Relaxed surfaces of V2S2O11 (P21/c)

Miller indices refer to the conventional cell with roughly a = 9.9 Å, b = 8.9 Å, c = 9.5 Å, beta = 104.6°. A slab's termination, or an adsorbate's site, needn't be the most stable one. Unless it was free, the lattice is the bulk crystal's, which may come from another functional.

A (11-2) slab (132 O, 24 S and 24 V atoms), relaxed in r2SCAN:
180
Lattice="13.3779 0 0 0.602 14.8329 0 0 0 29.5973" pbc="T T F"
O 2.604 13.363 7.444
O 0.395 6.523 7.653
O 4.373 6.172 7.849
O 4.116 9.356 8.114
O 6.43 8.552 8.509
O 7.063 3.969 8.922
V 2.412 12.955 8.932
S 0.703 6.666 9.026
S 5.147 8.908 8.991
O 2.536 2.034 9.106
O 0.739 12.148 9.118
O 12.699 0.132 9.338
V 3.912 6.18 9.325
O 2.189 6.914 9.254
O 3.172 4.465 9.441
O 3.702 11.965 9.394
O 13.441 7.964 9.564
O 0.286 5.577 9.911
O 9.319 7.716 9.918
O 4.594 7.805 9.933
V 3.329 2.93 10.117
O 5.211 2.888 10.069
S 6.232 4.037 10.064
O 5.362 10.065 10.05
O 2.745 14.386 10.069
O 5.472 5.309 10.233
O 12.918 10.569 10.472
S 13.48 11.906 10.491
O 12.342 12.886 10.577
O 10.982 1.585 10.728
O 11.105 6.295 10.717
V 12.558 14.805 10.712
V 4.778 11.521 10.871
O 11.884 3.764 11.026
S 10.263 7.539 10.956
O 4.778 13.542 11.086
O 11.175 8.652 11.218
O 3.641 1.028 11.285
V 13.438 8.706 11.276
S 3.701 14.53 11.25
O 7.87 1.305 11.425
O 6.988 3.88 11.36
O 1.583 9.003 11.457
O 1.085 12.178 11.518
O 9.602 3.334 11.64
S 10.984 2.787 11.661
O 2.533 3.335 11.789
V 12.468 5.547 11.806
O 2.664 5.791 11.81
O 6.42 11.807 11.788
O 13.195 0.024 11.857
O 13.264 7.137 12.026
O 3.795 11.057 11.977
O 10.472 11.401 12.128
O 9.52 7.2 12.271
V 7.929 2.535 12.371
O 11.108 14.364 12.386
O 0.643 4.574 12.506
S 2.118 4.637 12.454
O 2.939 14.213 12.472
O 11.423 2.396 12.981
O 12.971 9.653 13.042
O 11.665 5.444 13.137
O 6.263 2.184 13.317
O 5.11 5.197 13.336
S 6.725 11.932 13.256
O 8.187 12.199 13.281
V 1.172 13.938 13.311
O 9.174 9.61 13.391
V 9.828 11.218 13.532
O 8.909 1.916 13.737
O 12.808 13.25 13.705
S 11.452 13.936 13.734
O 7.437 7.717 13.802
O 6.047 13.141 13.773
O 2.554 4.503 13.878
O 7.968 4.508 13.859
V 8.98 7.888 13.891
O 6.34 10.722 13.942
O 11.381 8.156 14.172
S 12.176 9.355 14.235
O 1.957 12.484 14.2
O 0.658 0.249 14.346
O 10.493 12.976 14.296
O 4.442 2.956 14.649
V 4.324 4.884 14.638
O 11.359 10.556 14.569
O 10.962 0.229 14.673
S 5.646 2.072 14.666
O 5.088 0.7 14.773
O 9.43 6.22 14.824
O 10.075 3.965 14.949
S 8.872 4.849 14.931
O 3.555 6.692 14.924
V 10.193 2.037 14.959
O 3.76 11.197 15.029
O 0.482 6.672 15.252
O 4.626 8.778 15.301
O 13.162 9.27 15.397
S 2.943 12.399 15.362
O 3.739 13.598 15.425
O 6.549 2.413 15.738
O 11.963 2.418 15.719
O 8.78 11.032 15.655
V 6.14 13.866 15.706
O 9.072 8.613 15.825
O 7.682 14.037 15.796
O 5.608 5.005 15.86
S 3.667 7.818 15.864
O 2.311 8.504 15.893
V 5.292 10.536 16.066
O 5.945 12.144 16.206
O 9.408 1.724 16.262
O 8.254 4.737 16.28
V 0.57 7.816 16.287
O 6.933 9.555 16.316
S 8.395 9.822 16.341
O 2.853 1.477 16.46
O 3.094 4.525 16.616
O 2.149 12.101 16.555
O 0.497 2.347 17.092
S 12.399 2.284 17.144
O 12.181 7.541 17.126
V 6.589 4.386 17.226
O 4.011 7.39 17.211
O 5.599 14.554 17.327
O 4.648 10.352 17.47
O 11.325 10.697 17.621
O 1.856 14.617 17.572
O 1.322 6.897 17.74
O 11.853 1.13 17.787
V 2.049 1.374 17.791
O 11.984 3.586 17.808
O 8.699 9.947 17.809
S 3.533 4.134 17.936
O 4.915 3.587 17.958
O 0.656 9.576 18.079
O 13.537 12.751 18.14
O 7.529 3.04 18.238
O 6.648 5.616 18.172
O 10.877 5.893 18.312
S 11.418 7.223 18.347
V 1.681 13.048 18.322
O 3.945 13.102 18.379
O 10.341 8.212 18.512
O 2.634 3.157 18.572
S 4.856 14.215 18.641
V 10.341 10.233 18.726
O 3.412 0.626 18.881
O 3.535 5.336 18.87
V 2.561 6.948 18.885
O 2.777 8.867 19.02
S 1.64 9.848 19.106
O 2.201 11.185 19.125
O 9.045 1.611 19.364
S 8.285 2.884 19.533
O 9.307 4.033 19.528
V 11.188 3.991 19.48
O 12.374 7.368 19.529
O 9.757 11.689 19.547
O 0.854 1.344 19.686
O 10.525 13.949 19.664
O 5.8 14.037 19.679
O 1.678 13.79 20.034
O 11.345 2.456 20.156
O 11.417 9.788 20.203
O 12.328 0.007 20.343
V 10.605 0.741 20.272
O 1.818 6.789 20.259
O 11.982 4.887 20.492
O 1.003 9.606 20.479
S 0.437 0.255 20.571
S 9.973 12.846 20.606
O 7.454 2.951 20.675
V 12.707 8.798 20.665
O 8.689 13.202 21.088
O 11.003 12.398 21.483
O 10.144 0.749 21.749
O 0.744 0.398 21.944
O 12.516 8.391 22.154

A (010) slab (88 O, 16 S and 16 V atoms), relaxed in r2SCAN:
120
Lattice="9.5254 0 0 -2.5892 9.5439 0 0 0 34.206" pbc="T T F"
O 0.657 9.451 7.423
O 4.488 7.461 8.15
O 4.212 1.934 8.304
O 2.849 9.414 8.446
S 4.005 0.43 8.496
O 0.735 3.674 8.573
O 3.081 4.153 9.103
O 6.496 2.736 9.323
V 3.751 8.075 9.381
V 5.003 3.181 9.464
S 1.75 3.744 9.555
O 3.481 0.213 9.844
O 5.414 5.068 9.824
O 2.53 6.99 9.873
O 1.88 2.398 10.265
O 1.332 4.696 10.681
O 5.075 7.306 10.681
O 4.458 2.51 10.925
O 3.576 9.503 11.011
S 5.114 5.861 11.05
O 0.373 7.054 11.324
V 1.752 6.349 11.418
V 2.973 1.583 11.559
O 3.876 5.441 11.677
O 1.64 0.172 11.832
O 6.282 5.655 11.952
S 2.944 9.226 12.304
O 4.244 0.385 12.478
O 7.412 2.475 12.503
O 2.71 7.778 12.477
O -2.049 7.799 12.672
O 8.989 0.385 12.778
O 2.644 2.47 12.794
S -1.816 9.243 12.946
O 1.567 5.585 13.21
O 6.404 0.115 13.427
O -0.837 5.38 13.515
V 7.732 1.547 13.706
V 6.572 6.423 13.74
O 5.176 7.073 13.929
S 0.419 5.704 14.152
O -1.221 9.455 14.244
O 6.175 4.636 14.388
O -0.483 2.422 14.521
O 0.439 7.102 14.688
O 6.469 2.334 15.002
O 7.399 7.016 15.203
O 0.742 4.799 15.283
S 6.477 3.737 15.532
O 5.567 9.529 15.503
O 1.727 2.386 15.831
V 0.323 3.03 15.979
V -0.81 7.881 16.012
O 7.727 4.062 16.18
O 0.579 9.259 16.284
O 5.317 3.862 16.452
S 8.765 0.204 16.795
O -2.021 9.089 16.936
O 4.268 6.943 16.996
O 4.21 1.655 17.142
O 8.972 1.655 17.064
O -0.495 6.943 17.21
O 2.742 9.089 17.27
S 4.003 0.204 17.411
O 0.555 3.862 17.754
O 5.342 9.259 17.922
O 2.964 4.062 18.026
V 5.085 3.03 18.227
V 3.953 7.881 18.194
O 6.49 2.386 18.375
S 1.714 3.737 18.674
O 0.804 9.529 18.703
O 5.504 4.799 18.923
O 2.636 7.016 19.003
O 1.706 2.334 19.204
O 5.202 7.102 19.518
O 4.28 2.422 19.685
O 1.413 4.636 19.818
O 3.542 9.455 19.962
S 5.181 5.704 20.054
O 0.413 7.073 20.277
V 2.969 1.547 20.5
V 1.81 6.423 20.466
O 3.926 5.38 20.691
O 1.642 0.115 20.779
O 6.33 5.585 20.996
S 2.947 9.243 21.26
O 4.226 0.385 21.428
O 7.407 2.47 21.412
O 2.714 7.799 21.534
O 9.006 0.385 21.728
O 2.649 2.475 21.703
O -2.053 7.778 21.729
S -1.818 9.226 21.902
O 1.52 5.655 22.254
O 6.402 0.172 22.374
O -0.887 5.441 22.529
V 7.736 1.583 22.647
V 6.515 6.349 22.788
O 5.135 7.054 22.882
S 0.351 5.861 23.156
O -1.187 9.503 23.195
O -0.305 2.51 23.281
O 6.095 4.696 23.525
O 0.313 7.306 23.525
O 6.642 2.398 23.941
O 7.293 6.99 24.333
O 8.244 0.213 24.362
O 0.651 5.068 24.382
V 0.24 3.181 24.742
S 6.513 3.744 24.651
V -1.012 8.075 24.825
O 1.734 2.736 24.883
O 7.843 4.153 25.103
O 5.498 3.674 25.633
S 8.768 0.43 25.71
O -1.914 9.414 25.76
O 8.975 1.934 25.902
O -0.274 7.461 26.056
O 5.419 9.451 26.783
